Relaxed structures from a DFT study of the aqueous equilibrium [Ni(OH)2(H2O)4]⁺ ⇌ [Ni(OH)3(H2O)3] + H⁺

They can include metastable forms and fragments. Learned potentials proposed many of the starting structures.

A dissolved species (10 H, 1 Ni and 6 O atoms, charge +1, doublet), relaxed in B3LYP-D4 in a continuum of water:
17
pbc="F F F"
Ni -0.003 0.018 -0.093
O -1.025 -1.081 1.221
O -1.179 -0.469 -1.406
O 1.174 0.594 1.41
O 1.034 0.97 -1.26
O 1.261 -1.704 -0.324
O -1.258 1.68 0.443
H -1.739 -1.553 0.758
H -1.469 -0.528 1.888
H -0.687 -0.586 -2.235
H 1.851 1.207 1.071
H 1.668 -0.149 1.797
H 0.458 1.359 -1.938
H 0.742 -2.513 -0.471
H 1.8 -1.602 -1.126
H -1.877 1.857 -0.285
H -0.749 2.501 0.547

A dissolved species (8 H, 1 Ni and 5 O atoms, charge +1, doublet), relaxed in B3LYP-D4 in a continuum of water:
14
pbc="F F F"
Ni 0.246 0.435 -0.105
O -1.601 1.011 -0.498
O -0.338 -1.534 0.076
O 1.988 0.304 0.347
O 0.566 0.506 -1.879
O -0.126 0.793 1.8
H 2.558 0.184 -0.43
H -2.285 0.637 0.085
H -0.558 -1.91 -0.794
H 1.364 0.01 -2.125
H -0.944 0.394 2.147
H -1.861 0.775 -1.406
H 0.398 -2.077 0.409
H 0.594 0.473 2.372

A dissolved species (10 H, 1 Ni and 6 O atoms, charge +1, doublet), relaxed in B3LYP-D4 in a continuum of water:
17
pbc="F F F"
Ni 0.039 0.135 0.025
O -1.724 -0.795 0.814
O 0.897 0.265 1.64
O 1.744 0.887 -1.042
O -0.681 1.804 0.21
O -0.819 -0.074 -1.766
O 0.835 -1.678 -0.227
H -2.26 -0.136 1.285
H -1.526 -1.481 1.474
H 0.225 0.384 2.331
H 1.934 1.798 -0.765
H 2.549 0.385 -0.832
H -0.281 2.207 0.997
H -1.774 0.109 -1.731
H -0.456 0.562 -2.407
H 1.067 -2.057 0.639
H 0.23 -2.314 -0.646

A dissolved species (10 H, 1 Ni and 6 O atoms, charge +1, doublet), relaxed in B3LYP-D4 in a continuum of water:
17
pbc="F F F"
Ni -0.006 -0.01 0.075
O -1.042 1.17 -0.894
O 1.158 1.592 0.59
O 1.128 -1.044 1.097
O -1.202 0.281 1.695
O 1.088 -0.438 -1.579
O -1.166 -1.627 -0.372
H 1.141 2.271 -0.107
H 1.157 0.335 -2.166
H -1.61 0.656 -1.489
H -0.678 0.233 2.514
H -2.096 -1.49 -0.119
H 0.802 -1.957 1.044
H 2.092 1.339 0.688
H -1.588 1.174 1.676
H -1.178 -1.818 -1.326
H 2 -0.667 -1.326

A dissolved species (10 H, 1 Ni and 6 O atoms, charge +1, doublet), relaxed in B3LYP-D4 in a continuum of water:
17
pbc="F F F"
Ni -0.016 0.134 0.044
O -0.625 -1.148 1.447
O 0.475 1.28 -1.301
O 0.483 1.341 1.321
O -0.607 -1.197 -1.322
O -2.043 0.844 0.036
O 1.875 -0.867 0.149
H -2.453 0.775 -0.842
H 1.435 1.416 -1.241
H 0.732 2.158 0.86
H -0.187 -0.994 -2.176
H 2.528 -0.283 0.57
H 0.024 -1.233 2.167
H -1.442 -0.829 1.868
H -2.069 1.79 0.255
H 2.245 -1.075 -0.724
H -0.356 -2.113 -1.109

A dissolved species (8 H, 1 Ni and 5 O atoms, charge +1, doublet), relaxed in B3LYP-D4 in a continuum of water:
14
pbc="F F F"
Ni -0.168 0.475 0.077
O 0.064 1.425 -1.44
O 0.175 -1.435 -0.62
O 1.752 0.76 0.439
O -1.969 0.52 0.004
O -0.345 -0.165 1.935
H -0.66 1.294 -2.074
H -0.67 -1.891 -0.78
H 0.622 -1.417 -1.484
H 2.243 0.942 -0.381
H 2.211 0.017 0.871
H -2.291 0.86 -0.846
H 0.274 -0.874 2.188
H -1.238 -0.511 2.11

A dissolved species (10 H, 1 Ni and 6 O atoms, charge +1, doublet), relaxed in B3LYP-D4 in a continuum of water:
17
pbc="F F F"
Ni -0.035 -0.008 -0.057
O 0.658 1.649 0.362
O -1.598 0.144 1.248
O -0.593 -1.681 -0.6
O 1.032 -0.851 1.449
O 1.481 -0.198 -1.417
O -1.247 0.85 -1.447
H -1.377 0.251 -2.202
H 0.199 1.975 1.152
H 1.265 -1.769 1.225
H 2.294 0.242 -1.113
H -1.389 -1.894 -0.087
H -2.143 0.931 1.076
H 1.718 -1.133 -1.541
H -0.837 1.654 -1.81
H 1.875 -0.386 1.59
H -1.303 0.225 2.172

A dissolved species (10 H, 1 Ni and 6 O atoms, charge +1, doublet), relaxed in B3LYP-D4 in a continuum of water:
17
pbc="F F F"
Ni 0.138 -0.017 0.002
O 0.97 1.622 0.17
O -1.243 0.492 1.414
O -0.575 -1.698 -0.256
O 1.321 -0.793 1.47
O 1.571 -0.504 -1.373
O -1.106 0.765 -1.4
H -1.244 0.156 -2.147
H 0.506 2.105 0.872
H 1.484 -0.157 2.188
H 1.213 -1.12 -2.035
H -1.534 -1.642 -0.122
H -1.475 -0.262 1.983
H 1.874 0.274 -1.872
H -0.705 1.567 -1.778
H 0.884 -1.557 1.884
H -2.078 0.771 1

A dissolved species (10 H, 1 Ni and 6 O atoms, charge +1, quartet), relaxed in B3LYP-D4 in a continuum of water:
17
pbc="F F F"
Ni -0.022 0.145 -0.265
O -0.172 0.85 -2.03
O 0.152 -0.608 1.721
O -2.046 -0.477 -0.178
O 2.03 0.639 -0.081
O 0.499 -1.786 -0.972
O -0.539 1.994 0.631
H 0.974 -1.1 1.883
H -0.562 -1.22 1.96
H -2.65 0.155 -0.602
H -2.187 -1.315 -0.649
H 2.46 0.759 -0.944
H 2.162 1.482 0.384
H 1.179 -2.233 -0.442
H 0.864 -1.741 -1.871
H -1.085 1.908 1.43
H -1.056 2.548 0.024

A dissolved species (8 H, 1 Ni and 5 O atoms, charge +1, quartet), relaxed in B3LYP-D4 in a continuum of water:
14
pbc="F F F"
Ni -0.404 -0.247 0.55
O 0.19 1.702 0.075
O -2.199 0.217 -0.431
O -1.263 -1.303 1.744
O 1.419 -0.466 1.558
O 0.425 -0.95 -1.217
H 0.712 2.133 0.772
H 0.738 1.76 -0.725
H -2.074 0.713 -1.257
H -2.741 -0.552 -0.669
H 1.576 -1.358 1.911
H 2.2 -0.261 1.018
H 1.383 -0.812 -1.302
H 0.038 -0.576 -2.026

A dissolved species (10 H, 1 Ni and 6 O atoms, charge +1, quartet), relaxed in B3LYP-D4 in a continuum of water:
17
pbc="F F F"
Ni -0.376 0.072 0.05
O -2.265 0.25 0.259
O -0.196 -1.306 1.649
O -0.567 -1.522 -1.333
O 0.026 1.645 1.409
O 1.744 -0.104 -0.144
O -0.327 1.419 -1.584
H -0.905 -1.971 1.654
H -0.255 -0.869 2.514
H 0.054 -2.255 -1.193
H -1.452 -1.921 -1.287
H -0.699 2.29 1.438
H 0.824 2.159 1.205
H 2.053 -0.152 -1.064
H 2.095 -0.903 0.282
H -0.029 1.002 -2.409
H 0.275 2.168 -1.447

A dissolved species (10 H, 1 Ni and 6 O atoms, charge +1, quartet), relaxed in B3LYP-D4 in a continuum of water:
17
pbc="F F F"
Ni 0.429 0.209 0.004
O 2.192 0.92 0.196
O 0.447 -0.636 1.946
O -1.552 -0.557 -0.231
O 1.163 -1.596 -0.831
O 0.221 0.965 -1.962
O -0.455 1.962 0.803
H 0.005 -1.497 2.017
H 1.355 -0.785 2.259
H -1.575 -1.511 -0.409
H -2.111 -0.434 0.554
H 0.934 -2.386 -0.316
H 0.819 -1.765 -1.724
H 0.81 1.721 -2.12
H -0.671 1.283 -2.179
H -0.797 1.827 1.702
H -1.215 2.279 0.288

A dissolved species (8 H, 1 Ni and 5 O atoms, charge +1, quartet), relaxed in B3LYP-D4 in a continuum of water:
14
pbc="F F F"
Ni 0.136 0.261 0.051
O -0.453 -0.851 1.727
O 0.687 1.216 -1.732
O 1.891 0.185 0.517
O -0.882 1.705 0.484
O -0.719 -1.187 -1.022
H -1.337 1.587 1.336
H -1.417 -0.883 1.847
H -0.053 1.358 -2.347
H -0.392 -1.304 -1.932
H 2.038 -0.257 1.371
H -0.756 -2.072 -0.618
H -0.103 -0.494 2.562
H 1.36 0.736 -2.244

A dissolved species (8 H, 1 Ni and 5 O atoms, charge +1, quartet), relaxed in B3LYP-D4 in a continuum of water:
14
pbc="F F F"
Ni 0.211 0.065 -0.221
O 1.979 0.815 0.622
O 1.221 -0.973 -1.322
O -0.296 -0.649 1.571
O -1.571 -0.792 -0.909
O -0.251 1.754 -0.702
H -1.683 -0.726 -1.873
H 1.834 1.493 1.303
H -1.106 1.78 -1.166
H 0.684 -1.53 -1.913
H -1.24 -0.809 1.748
H 0.061 -0.177 2.344
H -2.369 -0.384 -0.53
H 2.526 0.134 1.047

A dissolved species (10 H, 1 Ni and 6 O atoms, charge +1, quartet), relaxed in B3LYP-D4 in a continuum of water:
17
pbc="F F F"
Ni 0.035 0.143 -0.257
O -0.045 -1.056 1.507
O 1.218 1.483 0.876
O 1.765 -0.979 -0.755
O -1.692 1.164 0.432
O 0.132 1.185 -1.852
O -1.169 -1.357 -1.139
H 0.066 -0.547 2.326
H -0.881 -1.537 1.616
H 0.731 2.29 1.111
H 2 1.794 0.39
H 2.305 -0.518 -1.417
H 2.36 -1.141 -0.005
H -2.162 1.591 -0.303
H -2.352 0.595 0.863
H -1.679 -1.026 -1.896
H -0.632 -2.084 -1.497

A dissolved species (8 H, 1 Ni and 5 O atoms, charge +1, quartet), relaxed in B3LYP-D4 in a continuum of water:
14
pbc="F F F"
Ni -0.11 -0.038 -0.115
O -1.235 -1.444 -0.376
O 1.414 -1.155 -1.012
O -1.477 1.081 1.01
O -0.051 1.317 -1.323
O 1.029 -0.011 1.52
H 0.538 1.105 -2.069
H -2.026 0.552 1.614
H -2.134 -1.244 -0.061
H 0.954 0.773 2.092
H 2.142 -0.622 -1.373
H 1.084 -1.681 -1.761
H -2.107 1.561 0.446
H 1.978 -0.194 1.408

A dissolved species (10 H, 1 Ni and 6 O atoms, charge +1, quartet), relaxed in B3LYP-D4 in a continuum of water:
17
pbc="F F F"
Ni 0.055 0.275 -0.091
O 0.085 -0.556 -2.038
O -0.006 0.822 1.953
O -0.022 -1.742 0.602
O 2.161 0.068 -0.006
O 0.172 2.077 -0.708
O -2.064 0.294 -0.111
H 0.966 -0.504 -2.446
H -0.506 -0.094 -2.654
H -0.814 1.312 2.18
H 0.724 1.411 2.206
H -0.528 -1.858 1.423
H -0.421 -2.358 -0.033
H 2.478 -0.501 0.715
H 2.597 0.925 0.128
H -2.474 -0.539 -0.397
H -2.402 0.969 -0.722

A dissolved species (10 H, 1 Ni and 6 O atoms, charge +1, quartet), relaxed in B3LYP-D4 in a continuum of water:
17
pbc="F F F"
Ni -0.325 0.331 -0.102
O 1.064 1.925 -0.016
O 0.072 0.046 -2.164
O 1.339 -0.95 0.298
O -0.588 0.527 1.993
O -1.793 1.497 -0.47
O -1.551 -1.396 -0.135
H 0.739 2.709 -0.489
H 1.93 1.728 -0.408
H 1.007 0.16 -2.4
H -0.157 -0.849 -2.466
H 1.346 -1.297 1.205
H 1.37 -1.736 -0.272
H -0.835 -0.304 2.431
H 0.216 0.825 2.45
H -2.486 -1.166 -0.007
H -1.349 -2.051 0.553

A dissolved species with 12 outer waters (34 H, 1 Ni and 18 O atoms, charge +1, quartet), relaxed in B3LYP-D4 in a continuum of water:
53
pbc="F F F"
Ni -0.36 -0.134 -0.513
O -0.442 0.133 -2.439
O -0.167 -0.479 1.598
O -2.392 -0.719 -0.378
O 1.609 0.519 -0.57
O 0.231 -2.189 -0.749
O -0.866 1.876 -0.067
H 0.445 -1.24 1.751
H -1.037 -0.707 1.997
H -3.038 -0.185 -0.916
H -2.497 -1.664 -0.657
H 2.294 -0.068 -0.963
H 1.989 0.852 0.275
H 0.852 -2.438 -0.023
H 0.724 -2.265 -1.599
H -1.392 2.007 0.768
H -1.384 2.251 -0.813
O 3.536 -1.11 -1.726
H 4.167 -0.589 -2.246
H 2.85 -1.408 -2.371
O -1.994 2.255 -2.556
H -1.381 1.466 -2.681
H -1.825 2.87 -3.284
O -2.057 2.171 2.342
H -1.215 2.116 2.839
H -2.453 1.279 2.449
O -4.134 0.824 -1.731
H -3.478 1.427 -2.161
H -4.581 0.369 -2.46
O 1.713 -2.417 1.525
H 2.579 -1.931 1.468
H 1.857 -3.187 2.095
O -2.234 -3.343 -1.068
H -1.278 -3.156 -0.922
H -2.488 -3.953 -0.359
O 1.29 3.671 0.347
H 1.6 3.963 -0.524
H 0.55 3.051 0.154
O 2.777 1.707 1.646
H 2.133 1.611 2.383
H 2.454 2.514 1.183
O 3.96 -0.943 1.14
H 3.676 -0.025 1.325
H 3.932 -1.016 0.165
O 1.316 -1.702 -3.197
H 1.133 -2.136 -4.043
H 0.637 -0.971 -3.082
O 0.562 1.499 3.336
H 0.622 1.149 4.237
H 0.322 0.726 2.768
O -2.811 -0.523 2.287
H -3.419 -1.149 2.708
H -2.887 -0.661 1.311

A dissolved species with 12 outer waters (34 H, 1 Ni and 18 O atoms, charge +1, quartet), relaxed in B3LYP-D4 in a continuum of water:
53
pbc="F F F"
Ni 0.492 -0.114 -0.274
O 0.305 0.644 -2.05
O 0.665 -1.056 1.589
O -1.506 -0.825 -0.324
O 2.536 0.445 -0.124
O 1.133 -1.986 -1.12
O -0.078 1.723 0.633
H 1.558 -1.004 1.998
H -0.001 -0.913 2.3
H -2.182 -0.091 -0.366
H -1.628 -1.385 -1.123
H 3.08 0.319 -0.947
H 2.623 1.394 0.141
H 1.787 -2.462 -0.586
H 1.557 -1.786 -1.996
H -0.784 1.652 1.335
H -0.499 2.26 -0.078
O -2.664 -2.453 1.61
H -2.283 -3.342 1.544
H -2.235 -1.936 0.887
O -0.204 -2.386 -4.908
H 0.04 -3.25 -5.274
H -0.655 -2.589 -4.055
O -3.237 1.226 -0.202
H -2.979 1.417 0.728
H -2.719 1.864 -0.737
O -1.248 -2.714 -2.337
H -1.698 -3.548 -2.132
H -0.386 -2.754 -1.866
O 1.773 -0.988 -3.534
H 1.186 -1.489 -4.145
H 1.188 -0.292 -3.111
O 4.014 0.04 -2.355
H 4.716 -0.608 -2.193
H 3.36 -0.423 -2.925
O 2.342 2.988 0.834
H 1.412 2.684 0.955
H 2.705 3.07 1.729
O -1.317 2.661 -1.636
H -1.15 3.447 -2.176
H -0.707 1.933 -1.969
O -1.405 -0.866 3.392
H -1.355 -1.167 4.311
H -1.933 -1.544 2.896
O -2.126 1.54 2.34
H -1.958 0.717 2.856
H -2.254 2.272 2.988
O -2.486 3.699 4.017
H -1.782 3.823 4.673
H -3.302 3.66 4.541
O 3.353 -0.886 2.14
H 3.263 -0.369 1.306
H 3.672 -0.251 2.798

A dissolved species with 12 outer waters (34 H, 1 Ni and 18 O atoms, charge +1, doublet), relaxed in B3LYP-D4 in a continuum of water:
53
pbc="F F F"
Ni 0.499 0.377 -0.907
O -0.932 -0.414 0.49
O 1.81 0.435 0.399
O 1.889 1.064 -2.448
O -0.039 2.125 -0.594
O -0.786 0.244 -2.379
O 1.058 -1.435 -1.376
H -1.069 0.169 1.276
H -0.687 -1.313 0.837
H 1.596 1.118 1.074
H 1.768 2.022 -2.543
H 2.8 0.952 -2.088
H 0.507 2.524 0.104
H -1.66 -0.139 -2.068
H -0.976 1.153 -2.735
H 1.563 -1.836 -0.62
H 0.263 -2.033 -1.507
O 2.36 -2.14 0.903
H 2.22 -1.161 0.966
H 3.297 -2.24 0.61
O -1.029 -3.091 -1.461
H -0.934 -3.205 -0.488
H -1.822 -2.536 -1.569
O -0.292 -2.936 1.206
H -0.577 -3.311 2.072
H 0.686 -2.884 1.222
O -1.456 1.397 2.481
H -2.015 1.195 3.246
H -2.005 1.937 1.861
O -4.449 1.479 -1.23
H -3.797 1.957 -0.659
H -5.273 1.469 -0.72
O 4.902 -2.059 -0.19
H 5.65 -2.028 0.424
H 4.751 -1.121 -0.461
O -2.499 2.659 0.304
H -1.601 2.45 -0.085
H -2.552 3.626 0.327
O 1.042 2.47 2.126
H 1.564 2.704 2.907
H 0.176 2.141 2.46
O -1.164 -4.019 3.588
H -0.58 -3.815 4.337
H -2.026 -3.661 3.851
O -2.957 -0.814 -1.293
H -3.609 -0.07 -1.29
H -2.441 -0.697 -0.463
O 4.113 0.5 -0.901
H 3.327 0.554 -0.284
H 4.694 1.238 -0.662
O -0.938 2.863 -3.017
H -0.551 2.88 -2.107
H -1.818 3.258 -2.927

A dissolved species with 12 outer waters (34 H, 1 Ni and 18 O atoms, charge +1, doublet), relaxed in B3LYP-D4 in a continuum of water:
53
pbc="F F F"
Ni -0.107 0.01 0.408
O -1.964 -0.01 1.523
O 0.897 0.021 1.972
O 1.71 -0.116 -0.813
O -0.11 1.856 0.302
O -1.106 -0.108 -1.266
O -0.214 -1.94 0.459
H -2.12 0.819 2.035
H -1.999 -0.752 2.184
H 0.718 0.839 2.48
H 1.857 0.804 -1.147
H 2.463 -0.3 -0.197
H 0.145 2.224 1.173
H -2.06 0.145 -1.158
H -0.742 0.398 -2.044
H 0.22 -2.341 1.247
H 0.079 -2.434 -0.365
O -2.484 2.447 2.667
H -3.279 2.623 3.192
H -2.651 2.816 1.761
O -0.018 0.951 -3.483
H -0.597 1.061 -4.252
H 0.511 0.131 -3.644
O -3.637 0.465 -0.57
H -3.312 0.146 0.303
H -4.366 -0.12 -0.827
O -2.038 -1.992 3.372
H -2.553 -2.756 3.072
H -1.1 -2.292 3.361
O 1.563 2.473 -1.718
H 0.923 2.423 -0.961
H 1.039 2.153 -2.48
O 3.414 -0.537 1.267
H 2.556 -0.255 1.683
H 4.028 0.198 1.416
O 0.653 -2.389 2.991
H 0.851 -1.431 2.796
H 1.448 -2.774 3.387
O 1.453 -1.333 -3.251
H 2.287 -1.509 -3.747
H 1.717 -0.937 -2.387
O -2.526 3.048 0.007
H -1.634 2.611 0.031
H -3.114 2.341 -0.318
O 0.209 2.509 3.063
H 0.61 3.293 3.465
H -0.768 2.633 3.103
O 0.438 -3.326 -1.693
H -0.366 -3.719 -2.067
H 0.77 -2.696 -2.381
O 3.723 -1.871 -4.732
H 4.224 -1.072 -4.958
H 4.361 -2.431 -4.262

A dissolved species (9 H, 1 Ni and 6 O atoms, doublet), relaxed in B3LYP-D4 in a continuum of water:
16
pbc="F F F"
Ni -0.028 0.045 -0.043
O 1.22 0.552 1.247
O 1.538 0.005 -1.578
O 0.452 -1.883 0.283
O -1.312 -0.561 -1.248
O -0.461 1.803 -0.441
O -1.465 -0.124 1.599
H 1.608 0.91 -1.925
H 0.033 2.324 0.211
H -1.74 0.228 -1.612
H 1.983 0.937 0.79
H -2.357 0.047 1.255
H 0.976 -1.928 1.101
H -1.305 0.586 2.242
H 1.196 -0.515 -2.324
H -0.337 -2.428 0.446

A dissolved species (7 H, 1 Ni and 5 O atoms, doublet), relaxed in B3LYP-D4 in a continuum of water:
13
pbc="F F F"
Ni 0.384 0.348 0.152
O 0.027 1.701 1.329
O -0.054 1.334 -1.347
O 1.125 -0.643 1.527
O 1.236 -0.953 -1.087
O -1.433 -0.679 0.187
H -1.769 -0.838 -0.712
H -0.814 1.911 -1.177
H -0.344 2.445 0.83
H 0.749 -1.035 -1.925
H 0.922 -0.181 2.354
H -1.317 -1.561 0.579
H 1.287 -1.849 -0.711

A dissolved species (9 H, 1 Ni and 6 O atoms, doublet), relaxed in B3LYP-D4 in a continuum of water:
16
pbc="F F F"
Ni 0.022 0.098 -0.16
O 0.311 1.872 1.093
O 0.224 1.048 -1.74
O -1.813 0.411 -0.191
O 1.86 -0.185 -0.01
O -0.285 -1.001 1.497
O -0.184 -1.793 -1.254
H 0.845 1.671 1.879
H -0.557 2.135 1.441
H 1.187 1.106 -1.849
H -1.986 0.96 -0.97
H 2.074 -0.953 -0.56
H 0.528 -1.031 2.029
H -0.965 -0.608 2.071
H -1.065 -2.163 -1.079
H -0.196 -1.566 -2.199

A dissolved species (9 H, 1 Ni and 6 O atoms, doublet), relaxed in B3LYP-D4 in a continuum of water:
16
pbc="F F F"
Ni 0.088 0 -0.215
O 1.715 0.582 0.478
O -0.86 1.839 0.488
O 1.02 -1.858 -0.884
O 0.441 0.755 -1.881
O -1.575 -0.63 -0.766
O -0.262 -0.881 1.56
H 2.157 1.045 -0.25
H -1.768 1.661 0.784
H -0.399 2.184 1.271
H 1.721 -2.12 -0.265
H 0.366 -2.574 -0.84
H 0.074 1.651 -1.838
H -1.66 -0.366 -1.695
H 0.154 -0.39 2.29
H -1.213 -0.897 1.761

A dissolved species (9 H, 1 Ni and 6 O atoms, doublet), relaxed in B3LYP-D4 in a continuum of water:
16
pbc="F F F"
Ni -0.03 0.063 0.021
O 0.703 -0.573 1.614
O 0.836 -1.454 -0.977
O -0.8 0.575 -1.596
O -1.724 -1.262 0.422
O -0.786 1.53 0.864
O 1.812 1.18 -0.403
H 1.499 -0.05 1.796
H 0.994 -2.195 -0.366
H 0.253 -1.802 -1.673
H -1.293 1.39 -1.419
H -2.513 -0.887 -0.003
H -1.925 -1.255 1.372
H -0.587 1.387 1.803
H 1.901 1.264 -1.367
H 1.66 2.088 -0.091

A dissolved species (9 H, 1 Ni and 6 O atoms, doublet), relaxed in B3LYP-D4 in a continuum of water:
16
pbc="F F F"
Ni 0.017 0.032 0.038
O -0.481 -1.851 -0.973
O 1.037 -0.924 1.27
O 1.66 0.115 -1.123
O -1.468 -0.082 1.147
O -0.883 1.007 -1.267
O 0.707 1.92 0.912
H 0.67 1.863 1.881
H -1.822 0.773 -1.239
H 2.293 -0.575 -0.864
H 0.47 -1.052 2.045
H -0.252 -2.554 -0.343
H -2.008 0.704 0.97
H 0.069 2.613 0.678
H 1.435 -0.07 -2.051
H -1.444 -1.92 -1.081

A dissolved species (5 H, 1 Ni and 4 O atoms, doublet), relaxed in B3LYP-D4 in a continuum of water:
10
pbc="F F F"
Ni -0.076 -0.117 0.093
O -1.697 -0.613 0.742
O 1.734 0.332 -0.516
O -0.609 0.157 -1.576
O 0.621 -0.315 1.715
H -1.554 0.008 -1.738
H -2.367 -0.543 0.045
H -0.077 -0.588 2.334
H 2.281 0.74 0.178
H 1.746 0.94 -1.277

A dissolved species (7 H, 1 Ni and 5 O atoms, quartet), relaxed in B3LYP-D4 in a continuum of water:
13
pbc="F F F"
Ni -0.065 0.051 -0.062
O 1.611 0.86 0.993
O -1.743 -0.703 -1.154
O -0.173 1.572 -1.104
O 1.042 -1.342 -0.563
O -1.091 -0.109 1.467
H 1.365 1.519 1.663
H 0.547 2.185 -0.88
H 0.563 -1.968 -1.13
H -0.581 0.153 2.251
H -2.012 -1.588 -0.858
H -1.553 -0.8 -2.102
H 2.089 0.169 1.481

A dissolved species (5 H, 1 Ni and 4 O atoms, quartet), relaxed in B3LYP-D4 in a continuum of water:
10
pbc="F F F"
Ni 0.588 0.497 -0.006
O -0.854 -0.941 0.191
O -0.125 1.505 -1.351
O 0.51 1.182 1.684
O 1.99 -0.59 -0.433
H -1.727 -0.577 0.42
H -0.994 -1.449 -0.628
H -0.981 1.161 -1.656
H -0.151 0.741 2.242
H 1.743 -1.529 -0.464

A dissolved species (7 H, 1 Ni and 5 O atoms, quartet), relaxed in B3LYP-D4 in a continuum of water:
13
pbc="F F F"
Ni 0.033 0.052 0.09
O -0.836 1.472 0.89
O 1.848 0.139 -0.249
O -0.395 0.982 -1.787
O -0.908 -1.485 -0.319
O 0.49 -0.805 1.995
H 2.011 0.579 -1.099
H -1.284 1.375 -1.788
H -1.325 -1.412 -1.193
H 1.451 -0.921 2.087
H -0.815 1.361 1.854
H -0.39 0.364 -2.538
H 0.12 -1.701 2.058

A dissolved species (5 H, 1 Ni and 4 O atoms, quartet), relaxed in B3LYP-D4 in a continuum of water:
10
pbc="F F F"
Ni 0.055 0.698 -0.32
O 0.111 -1.099 0.658
O 0.048 1.789 1.143
O 1.607 0.539 -1.268
O -1.509 0.528 -1.246
H 2.065 -0.303 -1.104
H -1.941 -0.328 -1.09
H -0.683 -1.263 1.196
H 0.077 1.297 1.98
H 0.171 -1.857 0.051

A dissolved species with 12 outer waters (33 H, 1 Ni and 18 O atoms, doublet), relaxed in B3LYP-D4 in a continuum of water:
52
pbc="F F F"
Ni -0.413 0.651 -0.74
O -0.437 2.587 0.363
O -0.412 1.515 -2.389
O -2.294 0.652 -0.818
O 1.457 0.778 -0.634
O -0.463 -0.203 1.012
O -0.267 -1.316 -1.677
H 0.283 2.506 1.025
H -1.274 2.586 0.877
H 0.508 1.781 -2.539
H -2.517 1.103 -1.647
H 1.864 -0.082 -0.834
H 0.198 -0.935 1.162
H -1.343 -0.48 1.388
H -0.845 -2.024 -1.268
H -0.575 -1.2 -2.607
O -1.103 -0.386 -4.113
H -0.455 -0.454 -4.829
H -0.833 0.419 -3.583
O 2.27 -2.032 -1.082
H 2.742 -2.681 -1.624
H 1.366 -1.939 -1.472
O -0.716 -3.755 1.889
H -0.408 -4.666 2.006
H 0.104 -3.209 1.843
O 1.953 1.838 1.749
H 2.609 2.544 1.55
H 1.844 1.359 0.878
O -2.832 -0.7 2.198
H -3.046 0.256 2.156
H -3.345 -1.079 1.451
O 1.391 -2.053 1.515
H 1.847 -2.138 0.647
H 1.978 -1.514 2.104
O 3.754 3.754 0.783
H 3.462 3.51 -0.132
H 3.465 4.671 0.904
O 2.797 2.861 -1.625
H 2.303 2.052 -1.311
H 3.473 2.528 -2.234
O 2.783 -0.355 3.137
H 3.75 -0.413 3.092
H 2.552 0.498 2.685
O -1.771 -3.248 -0.618
H -2.601 -2.737 -0.477
H -1.432 -3.46 0.284
O -3.804 -1.451 -0.281
H -4.679 -1.381 -0.689
H -3.275 -0.656 -0.587
O -2.987 1.993 1.362
H -2.872 1.529 0.482
H -3.755 2.574 1.264

A dissolved species with 12 outer waters (33 H, 1 Ni and 18 O atoms, doublet), relaxed in B3LYP-D4 in a continuum of water:
52
pbc="F F F"
Ni 0.276 -0.674 -0.41
O 0.285 1.17 0.698
O 0.614 0.173 -2.051
O -1.551 -0.542 -0.745
O 2.122 -0.809 -0.053
O -0.198 -1.664 1.232
O 0.358 -2.676 -1.34
H 0.828 1.14 1.533
H -0.635 1.421 0.988
H 1.541 0.455 -2.019
H -1.656 -0.044 -1.569
H 2.463 -1.501 -0.641
H 0.559 -1.685 1.866
H -0.989 -1.286 1.708
H -0.537 -3.047 -1.19
H 0.406 -2.529 -2.315
O -4.025 -2.73 1.35
H -3.488 -2.925 0.54
H -4.005 -3.548 1.871
O -3.058 2.412 -1.11
H -2.237 2.43 -1.663
H -3.425 3.306 -1.173
O 4.039 2.384 1.97
H 4.864 1.987 2.288
H 3.93 2.05 1.04
O 2.204 -1.512 2.467
H 2.366 -1.308 1.497
H 2.767 -2.264 2.702
O -0.728 2.401 -2.576
H -0.839 2.462 -3.536
H -0.244 1.538 -2.413
O 1.313 3.271 -0.746
H 0.912 2.575 -0.172
H 0.747 3.235 -1.541
O -2.209 1.833 1.459
H -2.597 1.995 0.566
H -2.482 0.929 1.726
O 3.507 1.492 -0.546
H 3.012 0.649 -0.366
H 2.805 2.145 -0.762
O -2.43 -2.992 -0.854
H -2.917 -3.159 -1.674
H -2.175 -2.014 -0.878
O 0.396 -1.716 -3.918
H 1.229 -1.797 -4.406
H 0.512 -0.919 -3.327
O 1.766 1.168 2.964
H 2.598 1.62 2.684
H 2.004 0.216 2.995
O -2.449 -0.791 2.398
H -2.472 -0.829 3.366
H -3.081 -1.493 2.085

A dissolved species with 12 outer waters (33 H, 1 Ni and 18 O atoms, doublet), relaxed in B3LYP-D4 in a continuum of water:
52
pbc="F F F"
Ni 0.682 -0.089 -0.109
O 1.411 1.115 1.534
O 0.745 1.41 -1.243
O -1.106 0.315 0.325
O 2.453 -0.472 -0.548
O 0.565 -1.685 1.033
O -0.034 -1.433 -1.749
H 1.132 0.786 2.421
H 0.997 2.001 1.412
H 1.678 1.446 -1.508
H -1.293 1.226 0.055
H 2.471 -1.356 -0.962
H 1.371 -1.79 1.624
H -0.183 -1.558 1.669
H -0.927 -1.738 -1.456
H -0.213 -0.839 -2.514
O 2.119 -3.123 -1.822
H 1.267 -2.639 -1.929
H 2.486 -3.184 -2.716
O -2.518 -1.736 -0.641
H -3.224 -1.464 -1.278
H -2.133 -0.89 -0.283
O 4.341 -0.5 1.291
H 4.499 0.413 1.571
H 3.624 -0.44 0.587
O -3.212 1.385 -3.239
H -3.496 1.719 -4.103
H -2.25 1.173 -3.346
O -0.577 0.698 -3.395
H -0.057 1.089 -2.627
H -0.086 0.923 -4.199
O 0.717 -0.041 3.949
H -0.167 -0.389 3.686
H 0.583 0.464 4.764
O -3.415 -2.707 1.745
H -3.137 -3.63 1.843
H -3.143 -2.451 0.825
O 2.527 -1.859 2.817
H 2.057 -1.223 3.396
H 3.253 -1.34 2.391
O -1.526 -0.886 2.654
H -2.227 -1.556 2.479
H -1.533 -0.283 1.863
O -4.419 -0.935 -2.458
H -4.038 -0.074 -2.768
H -5.256 -0.701 -2.028
O 0.289 3.421 0.532
H 0.434 2.814 -0.238
H 0.962 4.13 0.439
O 2.207 5.465 0.349
H 2.192 5.913 -0.512
H 3.107 5.11 0.419
